Relaxed structures: P4/nmm LaOCl(001) on P4/nmm CaHBr(001)

4 cells of LaOCl(001) on 5 of CaHBr(001), with [010] along [120]; the film is strained by +4.8% and +4.8% in the plane and −5.2% along its normal. The learned potential PET-MAD placed the film on the substrate, for up to three pairs of terminations. DFT then relaxed up to 6 Å on each side of the interface, with the rest of the substrate held and the rest of the film rigid, and the same atoms of each slab alone.

The interface (30 Br, 30 Ca, 24 Cl, 30 H, 24 La and 24 O atoms), relaxed in r2SCAN+rVV10:
162
Lattice="3.8405 7.681 0 -7.681 3.8405 0 0 0 56" pbc="T T F"
Br -5.762 3.845 7.017
Br -1.922 3.845 7.017
Br 1.919 3.845 7.017
Br -1.922 7.685 7.017
Br 1.919 7.685 7.017
Ca -3.842 1.923 8.373
Ca -0.001 1.923 8.373
Ca -3.842 5.763 8.373
Ca -0.001 5.763 8.373
Ca -3.842 9.604 8.373
H -0.001 0.002 9.661
H -1.927 1.922 9.66
H -3.841 3.843 9.661
H -0.001 3.843 9.661
H -5.767 5.762 9.66
H -1.927 5.762 9.66
H 1.914 5.762 9.66
H -3.841 7.683 9.661
H -0.001 7.683 9.661
H -1.927 9.603 9.66
Ca -5.767 3.843 10.954
Ca -1.926 3.843 10.954
Ca 1.914 3.843 10.954
Ca -1.926 7.683 10.954
Ca 1.914 7.683 10.954
Br -3.841 1.92 12.254
Br 0 1.92 12.254
Br -3.84 5.761 12.254
Br 0 5.761 12.254
Br -3.841 9.601 12.254
Br -5.761 3.84 14.925
Br -1.92 3.841 14.925
Br 1.92 3.841 14.925
Br -1.92 7.681 14.925
Br 1.92 7.681 14.925
Ca -3.841 1.92 16.237
Ca 0 1.92 16.237
Ca -3.84 5.761 16.237
Ca 0 5.761 16.237
Ca -3.841 9.601 16.237
H 0 0 17.53
H -1.92 1.92 17.53
H -3.841 3.84 17.53
H 0 3.84 17.53
H -5.761 5.761 17.53
H -1.92 5.761 17.53
H 1.92 5.761 17.53
H -3.841 7.681 17.53
H 0 7.681 17.53
H -1.92 9.601 17.53
Ca -5.761 3.84 18.823
Ca -1.92 3.841 18.823
Ca 1.92 3.841 18.823
Ca -1.92 7.681 18.823
Ca 1.92 7.681 18.823
Br -3.841 1.92 20.134
Br 0 1.92 20.134
Br -3.84 5.761 20.134
Br 0 5.761 20.134
Br -3.841 9.601 20.134
Br -5.761 3.84 22.805
Br -1.92 3.841 22.805
Br 1.92 3.841 22.805
Br -1.92 7.681 22.805
Br 1.92 7.681 22.805
Ca -3.847 1.923 24.108
Ca 0.001 1.924 24.107
Ca -3.839 5.758 24.095
Ca -0.001 5.753 24.114
Ca -3.834 9.602 24.112
H 0.008 0.016 25.382
H -1.933 1.927 25.388
H 0 3.831 25.384
H -3.844 3.85 25.414
H -5.744 5.76 25.409
H -1.934 5.753 25.405
H 1.932 5.754 25.375
H -3.835 7.665 25.403
H -0.007 7.675 25.382
H -1.919 9.604 25.388
Ca 1.92 7.683 26.633
Ca -5.761 3.849 26.691
Ca -1.927 3.835 26.687
Ca -5.749 7.677 26.67
Ca -1.92 7.674 26.673
Br 0.049 5.72 27.942
Br -0.034 1.947 27.99
Br -0.044 9.554 27.996
Br -3.822 9.651 27.955
Br -3.818 5.765 28.12
Cl -2.428 2.919 31.01
Cl -6.356 4.526 30.995
Cl -4.688 8.458 31.049
Cl -0.782 6.809 31.059
La -3.567 5.682 32.327
La -1.647 9.528 32.349
La 0.27 3.766 32.352
La 2.202 7.605 32.36
O -0.664 1.828 33.45
O -4.503 3.755 33.462
O -1.636 4.746 33.468
O 1.216 5.699 33.457
O -5.499 6.612 33.463
O -2.632 7.615 33.47
O 0.295 8.591 33.453
O -3.579 10.466 33.456
La -2.598 2.813 34.569
La -6.436 4.716 34.571
La -0.694 6.657 34.564
La -4.536 8.553 34.566
Cl 0.276 3.763 35.865
Cl -3.564 5.683 35.865
Cl 2.197 7.604 35.865
Cl -1.644 9.524 35.865
Cl -2.603 2.802 37.598
Cl -6.443 4.722 37.598
Cl -0.683 6.642 37.598
Cl -4.523 8.562 37.598
La 0.274 3.762 38.889
La -3.567 5.682 38.889
La 2.194 7.603 38.889
La -1.647 9.523 38.889
O -0.689 1.843 39.996
O -4.53 3.764 39.996
O -1.647 4.722 40
O 1.231 5.684 39.996
O -5.487 6.642 40
O -2.609 7.604 39.996
O 0.274 8.562 40
O -3.567 10.483 40
La -2.607 2.804 41.105
La -6.448 4.725 41.105
La -0.687 6.645 41.105
La -4.527 8.565 41.105
Cl 0.276 3.763 42.396
Cl -3.564 5.683 42.396
Cl 2.197 7.604 42.396
Cl -1.644 9.524 42.396
Cl -2.603 2.802 44.129
Cl -6.443 4.722 44.129
Cl -0.683 6.642 44.129
Cl -4.523 8.562 44.129
La 0.272 3.761 45.447
La -3.568 5.682 45.447
La 2.192 7.602 45.447
La -1.648 9.522 45.447
O -0.687 1.841 46.542
O -4.527 3.762 46.542
O -1.643 4.721 46.543
O 1.233 5.682 46.542
O -5.483 6.641 46.543
O -2.607 7.602 46.542
O 0.277 8.562 46.543
O -3.563 10.482 46.543
La -2.607 2.801 47.647
La -6.448 4.721 47.647
La -0.687 6.641 47.647
La -4.528 8.562 47.647
Cl 0.276 3.759 49
Cl -3.565 5.68 49
Cl 2.196 7.6 49
Cl -1.644 9.52 49

The strained slab of P4/nmm LaOCl(001) alone (24 Cl, 24 La and 24 O atoms), relaxed in r2SCAN+rVV10:
72
Lattice="3.8405 7.681 0 -7.681 3.8405 0 0 0 32" pbc="T T F"
Cl -2.6 2.791 7.006
Cl -6.438 4.72 7.007
Cl -0.682 6.641 7.006
Cl -4.518 8.555 7.007
La -3.562 5.687 8.349
La 2.197 7.607 8.35
La -1.641 9.525 8.349
La 0.279 3.764 8.35
O -0.68 1.843 9.462
O -4.521 3.762 9.462
O -1.641 4.723 9.461
O 1.239 5.683 9.461
O -5.481 6.643 9.463
O -2.601 7.603 9.463
O 0.28 8.563 9.463
O -3.561 10.483 9.462
La -2.602 2.805 10.571
La -6.442 4.723 10.571
La -0.681 6.644 10.571
La -4.522 8.566 10.571
Cl 0.281 3.761 11.87
Cl -3.559 5.682 11.87
Cl 2.201 7.602 11.87
Cl -1.639 9.522 11.87
Cl -2.598 2.8 13.604
Cl -6.439 4.72 13.604
Cl -0.678 6.641 13.604
Cl -4.518 8.561 13.604
La 0.278 3.761 14.894
La -3.562 5.681 14.894
La 2.199 7.601 14.894
La -1.642 9.521 14.894
O -0.684 1.842 16.001
O -4.525 3.762 16.001
O -1.642 4.72 16.005
O 1.236 5.682 16.001
O -5.482 6.641 16.005
O -2.605 7.603 16.001
O 0.278 8.561 16.005
O -3.562 10.481 16.005
La -2.603 2.803 17.11
La -6.443 4.723 17.11
La -0.682 6.643 17.11
La -4.523 8.564 17.11
Cl 0.281 3.761 18.401
Cl -3.559 5.682 18.401
Cl 2.201 7.602 18.401
Cl -1.639 9.522 18.401
Cl -2.598 2.8 20.134
Cl -6.439 4.72 20.134
Cl -0.678 6.641 20.134
Cl -4.518 8.561 20.134
La 0.277 3.76 21.452
La -3.564 5.68 21.452
La 2.197 7.601 21.452
La -1.643 9.521 21.452
O -0.682 1.84 22.547
O -4.523 3.76 22.547
O -1.638 4.72 22.548
O 1.238 5.68 22.547
O -5.479 6.64 22.548
O -2.603 7.601 22.547
O 0.282 8.56 22.548
O -3.558 10.48 22.548
La -2.603 2.799 23.652
La -6.443 4.72 23.652
La -0.683 6.64 23.652
La -4.523 8.56 23.652
Cl 0.281 3.758 25.006
Cl -3.56 5.678 25.006
Cl 2.201 7.598 25.006
Cl -1.64 9.519 25.006
